Relaxed structures: amorphous Sn61Ga27Ge12 oxide

A learned potential made each cell by melting and quenching, and DFT then relaxed it at 0 K.

A cell of the glass, with its volume free (Ga10Ge4O65Sn21), relaxed in r2SCAN+rVV10:
100
Lattice="10.6901 0 0 0 10.6901 0 0 0 10.6901" pbc="T T T"
Sn 6.563 4.033 0.241
Sn 6.543 9.292 0.492
O 4.897 2.989 0.557
O 3.419 7.453 0.62
Sn 9.934 10.392 0.644
O 0.849 1.008 0.913
Sn 3.306 4.317 1.056
Sn 1.347 7.284 1.09
O 1.56 5.298 1.289
O 8.517 8.651 1.361
O 7.281 2.431 1.523
O 5.93 7.649 1.531
O 0.861 9.213 1.498
Sn 2.388 0.017 1.697
O 10.423 3.273 1.677
O 9.976 6.476 1.719
Sn 7.946 6.641 1.71
O 4.24 0.995 1.798
O 6.83 4.974 2.219
Ge 4.201 7.514 2.317
O 6.659 10.293 2.326
O 2.557 3.079 2.409
Ga 10.689 4.934 2.444
O 3.745 9.344 2.379
O 9.463 0.332 2.553
O 4.288 5.603 2.614
Sn 8.966 2.421 2.723
Sn 5.912 1.437 2.863
O 2.435 7.257 3.026
Sn 8.34 9.452 3.321
O 1.849 0.725 3.548
O 8.989 4.304 3.521
Ge 5.599 4.753 3.472
O 7.789 7.491 3.607
O 5.183 3.104 3.69
O 5.067 8.063 4.02
O 7.665 1.66 4.05
O 0.627 5.362 4.132
Ga 4.137 9.659 4.176
Sn 2.169 2.754 4.293
O 10.316 8.806 4.266
O 4.95 0.577 4.527
O 0.212 2.771 4.609
Ga 2.237 6.196 4.556
Ga 0.86 10.243 4.563
O 3.075 4.513 4.953
O 5.955 5.512 5.025
Ga 6.528 7.344 4.992
O 2.502 9.426 5.054
O 7.889 9.88 5.169
Sn 9.885 4.401 5.353
O 9.167 6.35 5.707
Ge 10.228 7.709 5.709
O 10.532 0.444 5.831
O 3.685 6.849 5.819
Sn 8.392 0.965 5.885
O 1.229 7.187 5.975
O 2.845 2 6.143
O 8.547 3.002 6.222
Sn 4.766 1.273 6.449
Sn 4.343 5.088 6.539
O 5.315 3.342 6.695
O 6.899 7.851 6.661
Sn 2.771 8.348 6.727
O 4.445 9.973 6.935
O 6.68 1.272 6.989
O 0.015 4.599 7.197
O 10.223 8.73 7.191
Ga 7.046 3.216 7.391
Sn 0.141 0.078 7.805
O 2.885 4.684 7.832
O 1.959 9.919 7.774
O 8.943 0.727 7.857
O 7.852 4.875 7.889
Sn 2.493 2.838 8.134
O 5.306 5.917 8.133
Sn 7.116 6.786 8.265
O 4.027 1.533 8.519
O 0.818 1.86 8.548
Ge 9.578 5.022 8.453
O 3.515 8.037 8.616
O 9.145 6.784 8.729
Sn 3.795 10.031 8.845
Ga 10.522 7.998 8.917
O 6.991 2.752 9.294
Ga 7.995 1.188 9.395
O 6.144 7.944 9.626
O 10.553 9.73 9.553
Ga 4.493 6.856 9.732
O 1.027 7.077 9.833
O 10.007 4.236 9.9
O 5.422 10.567 10.035
O 2.337 3.205 10.228
O 8.008 10.273 10.287
O 2.891 0.139 10.411
O 9.41 1.568 10.524
Sn 0.391 2.675 10.54
Ga 4.38 1.362 10.631
O 4.734 5.261 10.623
O 7.602 5.697 10.578

A cell of the glass, with its volume free (Ga10Ge4O67Sn22), relaxed in r2SCAN+rVV10:
103
Lattice="10.8431 0 0 0 10.8431 0 0 0 10.8431" pbc="T T T"
O 1.6 7.911 0.093
O 1.188 1.014 0.357
O 7.15 1.93 0.372
O 5.893 4.29 0.506
O 7.572 7.859 0.73
Sn 3.204 1.488 0.762
O 1.4 4.873 0.766
Sn 6.515 6.194 0.959
O 10 6.361 1
O 4.457 8.173 1.118
O 9.887 2.889 1.253
Ga 9.476 4.613 1.284
Ga 9.274 8.159 1.297
Ge 8.015 0.953 1.538
Ga 5.066 9.935 1.498
O 9.535 0.151 1.596
Sn 0.989 6.761 1.698
Sn 0.226 1.538 2.029
Ga 6.271 3.134 1.964
O 6.791 10.578 2.045
O 3.446 10.734 2.024
O 4.63 2.26 2.084
O 7.852 5.081 2.114
O 2.028 2.51 2.191
O 10.821 8.376 2.341
O 2.817 6.24 2.35
Ga 2.07 4.335 2.5
O 7.709 2.158 2.805
O 5.838 6.358 2.868
O 8.462 8.725 3.117
O 0.827 10.734 3.127
O 0.452 5.21 3.205
Sn 4.192 7.43 3.21
O 5.38 9.07 3.259
O 2.545 8.611 3.61
Ga 2.603 10.489 3.623
O 5.962 3.753 3.724
Ge 7.052 9.686 3.708
O 3.219 4.107 3.941
Sn 10.154 9.644 3.868
O 10.583 2.076 3.96
Sn 7.25 5.295 4.048
Sn 4.361 2.415 4.165
O 8.455 0.099 4.278
O 8.866 4.066 4.435
O 5.36 0.726 4.59
O 2.684 1.216 4.624
Sn 8.637 2.102 4.635
O 8.627 6.619 4.791
Sn 10.54 5.021 5.095
O 3.737 6.698 5.135
O 0.005 8.248 5.242
Sn 2.01 7.863 5.429
O 6.79 9.346 5.437
Sn 0.914 1.615 5.637
O 10.755 10.653 5.692
O 1.175 3.634 5.771
Sn 2.937 4.785 5.826
O 1.306 6.079 5.85
O 7.061 2.255 6.016
O 6.611 5.323 5.967
O 2.925 9.485 6.024
O 4.371 3.287 6.081
Sn 6.311 0.245 6.271
O 9.8 2.142 6.372
Ga 6.071 3.684 6.725
Sn 8.025 6.753 6.716
O 9.61 5.254 6.841
Ga 10.414 9.282 6.879
O 1.874 1.086 7.337
O 8.879 8.501 7.451
O 7.842 0.255 7.58
O 6.345 7.563 7.606
Ge 9.038 1.494 7.833
O 3.259 5.285 7.751
O 4.989 10.641 7.793
Sn 2.947 9.944 7.911
O 0.989 8.823 8.002
O 5.983 4.538 8.39
Sn 4.901 6.357 8.448
O 8.508 3.072 8.467
O 8.402 6.345 8.703
O 10.25 0.721 8.809
O 5.978 1.964 8.835
Sn 9.777 4.808 8.801
O 3.74 8.188 8.764
O 0.566 3.499 8.967
Sn 1.227 1.5 9.227
O 0.532 6.059 9.162
Ge 5.806 0.305 9.357
Sn 7.715 8.153 9.397
Ga 0.355 7.904 9.521
O 2.565 10.798 9.581
Sn 2.114 4.697 9.696
Sn 6.967 3.424 9.803
O 6.923 9.921 9.886
O 2.877 2.764 9.994
O 6.027 6.903 10.02
O 3.655 5.903 10.167
O 9.629 8.565 10.239
O 8.55 4.572 10.457
Ga 3.392 7.736 10.541
O 4.82 0.307 10.838

A cell of the glass, with its volume free (Ga8Ge5O64Sn21), relaxed in r2SCAN+rVV10:
98
Lattice="10.5501 0 0 0 10.5501 0 0 0 10.5501" pbc="T T T"
O 5.467 6.65 0.018
Sn 9.391 10.368 0.009
O 3.035 5.792 0.085
O 0.579 6.443 0.21
O 9.932 3.961 0.26
O 9.258 8.339 0.274
Sn 7.31 7.354 0.466
Sn 1.442 4.523 0.643
O 5.005 1.384 0.774
O 1.303 9.254 1.088
O 4.799 4.025 1.179
O 2.141 2.838 1.347
O 6.651 8.982 1.452
O 9.053 0.856 1.593
Sn 4.346 5.993 1.605
O 8.561 6.137 1.608
Sn 6.828 0.487 1.71
Sn 8.4 3.978 1.722
Ga 10.326 6.837 1.829
Ga 3.698 2.184 1.996
O 3.838 8.019 2.124
O 7.035 2.431 2.2
O 6.123 6.738 2.447
O 0.503 5.148 2.455
Ge 5.391 8.55 2.719
O 9.754 2.967 2.867
O 2.936 0.683 2.997
O 3.103 5.442 3.004
Sn 1.759 9.558 2.99
O 5.301 10.348 2.965
O 0.417 7.905 3.228
O 7.971 10.31 3.375
Ga 9.313 1.144 3.499
O 7.393 4.547 3.485
O 4.582 2.771 3.596
Ge 0.172 4.032 3.922
O 0.487 0.386 3.951
Ga 6.485 2.936 3.997
O 1.811 3.365 4.302
Sn 6.959 6.374 4.291
O 5.971 8.273 4.427
Ga 4.135 0.199 4.468
Sn 3.625 4.335 4.506
O 2.971 9.069 4.536
O 8.472 7.758 4.601
O 7.917 1.943 4.706
O 9.787 5.228 4.825
O 5.235 5.504 4.94
Sn 10.31 7.122 5.056
Sn 7.302 9.731 5.122
O 10.25 2.622 5.314
Sn 1.43 1.567 5.435
O 5.699 0.395 5.482
O 1.602 6.212 5.626
O 5.813 3.068 5.813
O 3.307 1.137 5.855
O 9.07 10.461 5.947
O 0.702 8.67 6.025
Sn 2.601 7.869 6.204
O 7.274 6.059 6.287
Sn 8.7 2.249 6.543
O 3.596 4.535 6.522
Ga 5.494 1.604 6.948
Sn 5.713 4.718 6.913
O 1.619 2.912 7.004
O 4.099 8.8 6.95
O 6.93 9.16 7.01
O 0.747 0.491 7.141
Ge 10.124 9.64 7.166
O 7.809 3.915 7.438
O 9.342 7.85 7.405
O 7.301 1.281 7.543
Sn 1.851 4.841 7.517
Sn 7.222 7.344 7.774
O 2.55 6.684 8.027
O 5.391 6.349 8.06
O 10.503 5.405 8.151
O 5.168 3.17 8.348
O 9.764 2.459 8.35
Ga 3.981 9.851 8.387
O 5.378 0.39 8.49
Ge 7.127 10.301 8.546
O 9.033 10.145 8.574
Sn 1.169 1.888 8.674
O 0.786 8.855 8.824
Sn 8.963 4.209 9.041
O 2.716 0.492 9.09
Sn 10.223 7.191 9.166
O 1.822 3.739 9.322
O 8.265 6.273 9.322
Ga 3.953 6.862 9.337
O 6.875 8.585 9.342
O 3.424 8.704 9.76
Ge 1.859 9.712 10.036
O 7.435 0.5 10.237
O 0.594 0.645 10.171
Sn 5.589 2.993 10.272
O 7.422 3.801 10.419

A cell of the glass, with its volume free (Ga10Ge4O65Sn21), relaxed in r2SCAN+rVV10:
100
Lattice="10.6932 0 0 0 10.6932 0 0 0 10.6932" pbc="T T T"
O 8.661 1.593 0.136
O 3.103 4.668 0.283
O 2.544 7.535 0.329
O 0.375 5.783 0.382
O 1.733 2.23 0.585
Sn 9.183 5.366 0.832
O 8.73 7.4 0.855
Sn 1.218 9.102 0.931
Ga 7.303 0.643 0.959
Sn 10.421 2.188 0.979
Sn 1.969 5.946 1.534
O 6.064 7.776 1.528
Sn 3.075 3.13 1.746
O 4.879 10.261 1.816
Sn 5.58 5.66 1.931
O 10.258 9.853 1.94
O 9.763 3.778 2.096
O 7.55 5.34 2.146
O 7.133 1.889 2.341
O 4.924 3.764 2.284
O 7.499 9.998 2.327
O 2.047 10.256 2.351
O 1.185 7.567 2.529
Sn 8.905 8.471 2.477
O 3.748 6.318 2.587
O 1.733 4.257 2.662
Ge 6.017 9.044 2.732
O 0.034 1.676 3.029
O 3.686 1.697 3.037
O 9.604 6.552 3.306
Ga 3.648 10.466 3.367
Sn 5.644 2.208 3.482
Sn 0.517 10.557 3.72
O 7.345 8.067 3.791
O 4.635 8.731 3.821
Sn 10.243 3.427 4.085
O 5.809 5.721 4.065
Sn 7.818 6.1 4.211
O 9.989 8.85 4.202
Ga 4.107 6.985 4.332
O 5.313 0.357 4.472
Sn 0.547 7.124 4.46
O 8.555 4.355 4.724
O 2.308 10.415 4.817
O 0.589 5.16 4.966
O 3.389 4.473 5.093
O 2.467 7.554 5.058
O 6.14 3.022 5.243
O 1.144 2.746 5.485
O 9.31 2.234 5.591
O 10.39 10.661 5.621
Ge 1.88 4.326 5.948
Sn 5.152 4.623 6.009
O 8.585 7.031 6.008
O 4.804 6.611 6.09
Sn 9.07 9.074 6.104
Ge 5.627 10.527 6.147
Ga 7.93 3.301 6.291
O 0.433 8.148 6.335
O 7.229 9.866 6.253
Sn 2.298 9.203 6.418
O 4.446 9.196 6.683
Sn 0.104 1.496 6.843
O 6.99 4.954 6.782
O 4.996 1.025 7.203
Ga 5.247 7.668 7.499
O 1.619 0.154 7.561
O 1.786 4.913 7.568
O 9.3 4.004 7.662
O 4.523 3.846 7.79
Sn 8.369 5.975 7.842
O 7.292 2.451 7.954
O 9.396 8.916 8.046
O 2.164 8.272 8.229
O 9.485 0.934 8.298
O 6.889 7.461 8.286
O 0.995 2.559 8.375
O 10.308 6.207 8.386
Ga 0.29 7.883 8.378
Ga 0.278 4.405 8.604
O 4.036 6.707 8.655
Sn 5.5 2.105 8.785
Ga 8.757 2.499 9.088
Sn 1.865 1.045 9.439
Sn 4.487 4.917 9.525
Ge 3.342 8.138 9.59
Ga 9.473 10.117 9.557
O 3.771 1.429 9.724
O 4.964 8.895 9.693
O 8.022 5.765 9.844
O 9.944 3.635 10.127
O 0.076 8.678 10.066
O 5.654 3.487 10.186
O 6.098 0.766 10.251
O 2.698 9.908 10.32
Sn 7.022 7.7 10.353
O 7.885 9.594 10.391
O 0.239 0.452 10.499
Ga 4.548 10.535 10.649
O 5.555 6.139 10.67

A cell of the glass, with its volume free (Ga10Ge4O67Sn22), relaxed in r2SCAN+rVV10:
103
Lattice="10.8087 0 0 0 10.8087 0 0 0 10.8087" pbc="T T T"
Sn 3.749 8.309 0.102
O 7.267 6.521 0.471
Ga 9.984 9.341 0.528
O 4.274 6.367 0.68
O 2.438 1.737 0.801
O 5.394 9.274 0.821
O 6.646 0.648 1.066
O 10.556 2.645 1.068
O 6.407 4.166 1.115
O 0.709 10.379 1.113
O 8.221 9.145 1.193
O 1.153 6.3 1.473
Ga 6.636 2.399 1.599
O 3.315 3.974 1.762
O 2.934 8.294 1.984
Sn 7.559 5.445 2.187
O 9.52 5.053 2.341
Sn 2.989 5.988 2.271
O 10.365 8.539 2.372
Sn 5.312 10.459 2.534
O 3.285 0.117 2.585
O 5.265 1.762 2.742
O 8.046 2.794 2.709
Sn 10.708 3.512 2.766
Sn 1.681 9.602 2.86
Sn 3.341 2.216 3.002
Sn 10.647 6.566 3.223
Sn 8.489 9.017 3.219
O 1.39 2.313 3.332
O 8.433 6.957 3.387
O 6.461 8.872 3.379
O 1.13 4.963 3.556
O 8.288 0.146 3.656
O 6.772 5.016 3.997
O 3.775 6.471 4.004
Ge 8.246 1.789 4.133
O 0.466 10.729 4.097
O 1.11 7.84 4.16
O 4.166 3.671 4.303
O 9.866 2.548 4.494
O 5.035 10.383 4.634
O 2.645 9.518 4.845
O 2.906 1.45 5.086
O 9.3 8.764 5.149
Sn 0.876 1.773 5.219
O 6.848 2.014 5.211
Ga 5.943 3.715 5.189
Ga 8.018 5.838 5.228
O 9.933 5.778 5.199
Ga 5.96 8.799 5.206
Sn 2.813 7.552 5.4
Ga 3.002 4.233 5.629
Ge 3.673 0.001 5.747
Sn 0.246 9.556 5.708
O 7.036 7.279 5.914
O 1.348 3.509 6.135
O 2.243 5.815 6.222
O 7.461 4.382 6.307
O 4.602 8.036 6.328
O 6.995 9.803 6.479
O 0.314 0.582 6.683
O 4.551 3.952 6.734
O 1.272 8.199 6.72
Sn 0.271 5.324 6.819
O 4.898 0.837 6.879
Ga 6.767 0.797 7.019
Sn 8.323 8.384 7.026
O 8.568 1.359 7.172
O 2.857 10.295 7.261
O 9.199 6.665 7.646
O 9.935 9.405 7.617
O 10.147 3.923 7.914
Sn 8.165 3.434 7.955
Ga 5.425 7.563 8.007
O 6.406 2.482 8.074
Ge 4.813 3.121 8.25
Sn 9.968 0.622 8.516
O 0.819 6.299 8.479
Sn 0.731 8.319 8.647
Sn 4.175 10.758 8.667
O 5.123 6.033 8.805
O 3.553 2.024 8.894
O 7.278 8.129 8.876
O 6.178 0.085 9.011
O 4.496 8.746 9.063
O 7.507 4.845 9.264
O 0.731 10.182 9.337
O 0.735 1.706 9.513
O 8.938 2.314 9.511
Sn 8.577 6.514 9.616
O 4.828 3.834 9.914
O 8.995 10.441 10.016
Sn 10.511 3.411 10.069
O 1.577 4.365 10.061
O 2.017 7.716 10.101
O 10.131 7.859 10.168
Ga 5.847 5.41 10.395
Ga 0.91 6.151 10.437
O 3.143 10.402 10.383
O 9.981 5.309 10.476
Sn 7.065 9.98 10.532
Ge 1.576 0.459 10.612
Sn 3.078 3.294 10.663

A cell of the glass, with its volume free (Ga10Ge4O67Sn22), relaxed in r2SCAN+rVV10:
103
Lattice="10.8277 0 0 0 10.8277 0 0 0 10.8277" pbc="T T T"
O 6.541 6.924 0.01
Ga 4.23 1.875 0.113
O 0.388 2.446 0.067
O 0.581 5.604 0.145
O 8.701 5.406 0.338
O 2.777 3.309 0.42
O 5.952 0.987 0.542
Ga 5.844 8.587 0.492
Ga 10.276 9.212 0.719
O 1.195 9.925 0.654
Sn 6.727 5.143 0.955
Sn 9.537 2.822 1.238
O 9.005 7.801 1.202
O 4.142 9.056 1.278
O 7.487 3.362 1.405
Ga 9.968 6.048 1.651
O 8.354 0.99 1.757
O 4.658 2.676 1.886
Ge 3.285 3.78 2.044
O 3.374 5.534 1.955
O 6.362 8.528 2.345
Sn 6.465 1.852 2.355
O 10.247 4.358 2.365
O 1.524 7.851 2.417
O 10.22 9.688 2.55
O 10.632 1.974 2.692
O 6.867 5.89 2.827
Ga 7.921 7.717 3.011
Ge 2.474 6.526 3.083
Sn 4.611 9.184 3.192
O 5.774 0.201 3.291
Ga 9.714 0.502 3.263
O 2.348 3.09 3.336
O 9.498 6.737 3.389
Sn 1.021 9.333 3.697
O 1.185 5.625 3.836
O 6.995 3.1 3.866
O 2.892 10.02 3.933
Sn 0.562 3.621 4.03
O 3.774 7.361 3.995
O 4.505 4.329 4.323
Ga 6.312 4.873 4.326
O 8.114 9.026 4.39
O 8.377 0.859 4.462
O 0.108 0.034 4.655
Ga 10.397 6.526 4.984
Sn 6.809 10.572 4.972
O 3.951 1.508 5.13
O 10.233 2.497 5.211
O 5.159 9.37 5.156
O 0.66 8.067 5.292
Ge 3.637 3.205 5.411
O 6.105 6.633 5.381
Sn 8.173 2.646 5.471
O 7.617 4.588 5.767
O 10.66 4.92 5.802
O 1.885 3.234 5.895
Sn 3.61 10.552 5.909
O 6.544 1.529 5.998
Sn 4.229 6.932 6.048
O 2.815 5.639 6.146
O 8.991 7.075 6.206
Ga 8.866 8.883 6.16
Sn 0.006 0.954 6.536
O 1.768 10.673 6.527
O 3.233 8.542 6.73
O 7.362 9.793 6.735
O 4.558 3.44 6.945
Sn 7.298 6.175 7.031
O 10.184 9.795 7.088
Sn 1.325 4.824 7.176
Sn 1.214 8.794 7.198
O 8.987 2.083 7.265
O 4.818 0.008 7.523
Sn 5.737 1.881 7.767
O 5.273 6.112 7.772
O 0.947 6.849 7.995
O 0.626 1.553 8.311
O 6.824 3.547 8.307
O 7.399 7.852 8.315
Sn 6.281 9.591 8.44
Sn 8.875 3.574 8.622
O 8.465 5.582 8.577
O 0.025 4.187 8.663
O 6.981 0.625 8.807
Sn 4.628 4.479 8.814
O 2.548 4.633 8.859
O 1.562 9.632 8.981
O 4.511 2.471 9.238
O 4.833 8.979 9.677
Ge 0.964 6.914 9.805
O 10.313 7.937 9.94
Sn 0.854 0.607 10.022
Sn 8.379 7.175 10.01
O 8.715 2.412 10.222
Ga 1.312 3.93 10.191
O 2.515 7.411 10.351
O 7.343 9.399 10.42
O 2.963 0.583 10.477
Sn 2.95 9.352 10.479
O 9.759 10.685 10.472
Sn 7.84 0.562 10.599
O 5.187 4.595 10.717
